Relaxed structures: Im-3m W(110) on P63/mmc NiSb(10-10)

9 cells of W(110) on 3 of NiSb(10-10), with [1-13] along [0001]; the film is strained by −0.9% and −4.8% in the plane and +2.4% along its normal. The learned potential PET-MAD placed the film on the substrate, for up to three pairs of terminations. DFT then relaxed up to 6 Å on each side of the interface, with the rest of the substrate held and the rest of the film rigid, and the same atoms of each slab alone.

The interface (Ni24Sb24W54), relaxed in r2SCAN+rVV10:
102
Lattice="0 5.1015 0 -11.7445 0 0 0 0 40.32" pbc="T T F"
Sb -7.829 1.274 7.288
Sb -3.914 1.274 7.288
Sb 0.001 1.274 7.288
Ni -9.788 0.03 8.448
Ni -5.873 0.03 8.448
Ni -1.959 0.03 8.448
Ni -9.787 2.518 8.447
Ni -5.872 2.518 8.447
Ni -1.957 2.518 8.447
Sb -7.83 3.825 9.371
Sb -3.916 3.825 9.371
Sb -0.001 3.825 9.371
Sb -9.787 1.275 10.647
Sb -5.872 1.275 10.647
Sb -1.958 1.275 10.647
Ni -7.829 2.559 11.721
Ni -3.914 2.559 11.721
Ni 0 2.559 11.721
Ni -7.83 5.094 11.721
Ni -3.915 5.094 11.721
Ni -0.001 5.094 11.721
Sb -9.787 3.826 12.841
Sb -5.872 3.826 12.841
Sb -1.957 3.826 12.841
Sb -7.83 1.275 13.971
Sb -3.915 1.275 13.971
Sb 0 1.275 13.971
Ni -9.788 2.602 15.022
Ni -9.791 0.046 15.07
Ni -5.848 5.052 15.06
Ni -2.004 5.07 15.091
Ni -5.863 2.503 15.214
Ni -1.926 2.506 15.184
Sb -7.845 3.831 16.105
Sb -11.738 3.88 16.168
Sb -3.925 3.789 16.298
Sb -10.078 1.489 17.247
Sb -5.777 1.095 17.392
Sb -1.554 1.073 17.454
Ni -8.288 0.054 18.127
Sb -3.038 2.955 19.331
Sb -7.078 3.443 19.341
Sb -10.533 4.255 19.389
Ni -4.028 0.559 19.709
Ni -9.311 1.73 19.745
Ni -0.365 2.161 19.721
Ni -1.393 4.895 19.725
Ni -6.671 0.956 19.783
W -8.682 0.106 21.683
W -11.31 0.695 21.696
W -2.175 1.29 21.691
W -4.792 1.866 21.699
W -7.401 2.387 21.802
W -10.019 2.956 21.802
W -0.873 3.534 21.768
W -3.478 4.137 21.769
W -6.06 4.646 21.758
W -4.128 0.435 24.004
W -6.731 0.976 24.013
W -9.343 1.532 24.013
W -0.213 2.111 24.019
W -2.821 2.69 24.018
W -5.427 3.253 24.032
W -8.048 3.817 24.032
W -10.656 4.384 24.025
W -1.521 4.964 24.011
W -8.692 0.132 26.311
W -11.304 0.7 26.307
W -2.169 1.266 26.308
W -4.779 1.834 26.311
W -7.391 2.399 26.312
W -10.001 2.966 26.313
W -0.866 3.534 26.315
W -3.471 4.103 26.312
W -6.079 4.668 26.311
W -4.126 0.415 28.596
W -6.736 0.982 28.596
W -9.346 1.549 28.596
W -0.211 2.116 28.596
W -2.821 2.682 28.596
W -5.431 3.249 28.596
W -8.041 3.816 28.596
W -10.651 4.383 28.596
W -1.516 4.95 28.596
W -8.691 0.13 30.872
W -11.301 0.697 30.872
W -2.167 1.263 30.872
W -4.777 1.83 30.872
W -7.387 2.397 30.872
W -9.996 2.964 30.872
W -0.862 3.531 30.872
W -3.472 4.098 30.872
W -6.082 4.664 30.872
W -4.124 0.412 33.078
W -6.734 0.979 33.078
W -9.344 1.545 33.078
W -0.209 2.112 33.078
W -2.819 2.679 33.078
W -5.429 3.246 33.078
W -8.039 3.813 33.078
W -10.649 4.38 33.078
W -1.514 4.946 33.078

The strained slab of Im-3m W(110) alone (W54), relaxed in r2SCAN+rVV10:
54
Lattice="0 5.1015 0 -11.7445 0 0 0 0 25.6" pbc="T T F"
W -8.696 0.105 7.125
W -11.306 0.672 7.125
W -2.171 1.238 7.125
W -4.781 1.805 7.125
W -7.391 2.372 7.125
W -10.001 2.939 7.125
W -0.866 3.506 7.125
W -3.476 4.072 7.125
W -6.086 4.639 7.125
W -4.13 0.39 9.359
W -6.739 0.957 9.359
W -9.349 1.523 9.359
W -0.215 2.09 9.359
W -2.825 2.657 9.359
W -5.434 3.224 9.359
W -8.044 3.791 9.359
W -10.654 4.358 9.359
W -1.52 4.924 9.359
W -8.697 0.107 11.657
W -11.307 0.674 11.657
W -2.173 1.241 11.657
W -4.782 1.808 11.657
W -7.392 2.374 11.657
W -10.002 2.941 11.657
W -0.868 3.508 11.657
W -3.477 4.075 11.657
W -6.087 4.642 11.657
W -4.13 0.391 13.943
W -6.74 0.958 13.943
W -9.35 1.524 13.943
W -0.215 2.091 13.943
W -2.825 2.658 13.943
W -5.435 3.225 13.943
W -8.045 3.792 13.943
W -10.655 4.359 13.943
W -1.52 4.926 13.943
W -8.696 0.105 16.219
W -11.306 0.672 16.219
W -2.171 1.239 16.219
W -4.781 1.806 16.219
W -7.391 2.373 16.219
W -10.001 2.939 16.219
W -0.866 3.506 16.219
W -3.476 4.073 16.219
W -6.086 4.64 16.219
W -4.128 0.388 18.425
W -6.738 0.954 18.425
W -9.348 1.521 18.425
W -0.214 2.088 18.425
W -2.823 2.655 18.425
W -5.433 3.222 18.425
W -8.043 3.788 18.425
W -10.653 4.355 18.425
W -1.518 4.922 18.425
